Relaxed structures from a DFT study of the aqueous half-reaction [MnCl3(H2O)3] + e⁻ ⇌ [MnCl3(H2O)2]⁻ + H2O

They can include metastable forms and fragments. Learned potentials proposed many of the starting structures.

A dissolved species (3 Cl, 6 H, 1 Mn and 3 O atoms, quintet), relaxed in B3LYP-D4 in a continuum of water:
13
pbc="F F F"
Mn 0.31 -0.529 -0.08
Cl 1.302 -2.564 -0.243
Cl 1.396 -0.004 1.861
Cl -0.902 -0.804 -1.995
O -1.465 -1.291 1.137
O -0.583 1.362 0.06
O 1.932 0.545 -1.278
H -2.337 -1.155 0.73
H -1.542 -0.916 2.03
H -0.66 1.708 0.966
H -1.471 1.424 -0.332
H 1.607 0.997 -2.074
H 2.414 1.226 -0.781

A dissolved species (3 Cl, 4 H, 1 Mn and 2 O atoms, quintet), relaxed in B3LYP-D4 in a continuum of water:
10
pbc="F F F"
Mn 0.371 -0.336 0.752
Cl 0.334 1.718 1.709
Cl 0.025 -2.449 0.011
Cl 2.332 -0.865 1.701
O -1.631 -0.042 0.411
O 1.003 0.403 -1.201
H -2.043 -0.568 -0.297
H -1.927 0.878 0.293
H 0.849 1.342 -1.396
H 0.687 -0.082 -1.982

A dissolved species (3 Cl, 6 H, 1 Mn and 3 O atoms, quintet), relaxed in B3LYP-D4 in a continuum of water:
13
pbc="F F F"
Mn -0.034 -0.293 -0.542
Cl 0.278 -2.22 0.645
Cl 0.044 -1.35 -2.548
Cl -0.348 1.767 -1.477
O -2.297 -0.528 -0.329
O 2.214 0.11 -0.458
O -0.139 0.674 1.313
H 2.675 -0.274 0.306
H 0.143 1.606 1.308
H -2.779 0.306 -0.206
H 0.357 0.242 2.03
H 2.459 1.05 -0.454
H -2.574 -1.09 0.413

A dissolved species with 12 outer waters (3 Cl, 30 H, 1 Mn and 15 O atoms, quintet), relaxed in B3LYP-D4 in a continuum of water:
49
pbc="F F F"
Mn 0.624 1.376 -0.788
Cl 2.108 2.782 -1.783
Cl -1.195 2.458 -1.753
Cl 2.35 0.164 0.222
O 0.415 2.685 1.044
O -0.65 0.129 0.099
O 0.647 -0.152 -2.493
H -0.347 2.383 1.591
H 1.168 2.652 1.684
H -0.563 -0.867 -0.019
H -1.612 0.35 0.167
H -0.288 -0.334 -2.778
H 0.997 -1.019 -2.17
O 2.269 -0.252 -4.727
H 1.65 -0.097 -3.973
H 1.767 -0.013 -5.52
O -0.495 -2.471 -0.087
H 0.294 -2.67 -0.638
H -0.275 -2.7 0.852
O -2.907 -2.323 -1.396
H -2.087 -2.452 -0.862
H -3.549 -1.941 -0.778
O 1.732 -2.575 -1.721
H 2.068 -2.824 -2.621
H 2.511 -2.303 -1.211
O -1.973 -0.419 -3.153
H -2.165 0.452 -2.765
H -2.362 -1.074 -2.522
O 2.203 2.458 3.138
H 1.832 1.584 3.363
H 1.802 3.079 3.79
O 2.613 -2.948 -4.267
H 2.49 -2.007 -4.547
H 2.003 -3.459 -4.821
O 0.705 -0.126 3.021
H -0.113 0.411 2.933
H 1.132 -0.061 2.144
O -3.221 0.71 0.659
H -3.824 -0.045 0.754
H -3.69 1.348 0.099
O 0.054 -2.793 2.562
H -0.724 -3.053 3.078
H 0.232 -1.854 2.817
O 1.063 4.294 4.892
H 0.78 3.9 5.733
H 0.249 4.658 4.511
O -1.526 1.584 2.698
H -2.261 1.303 2.112
H -1.932 2.073 3.429
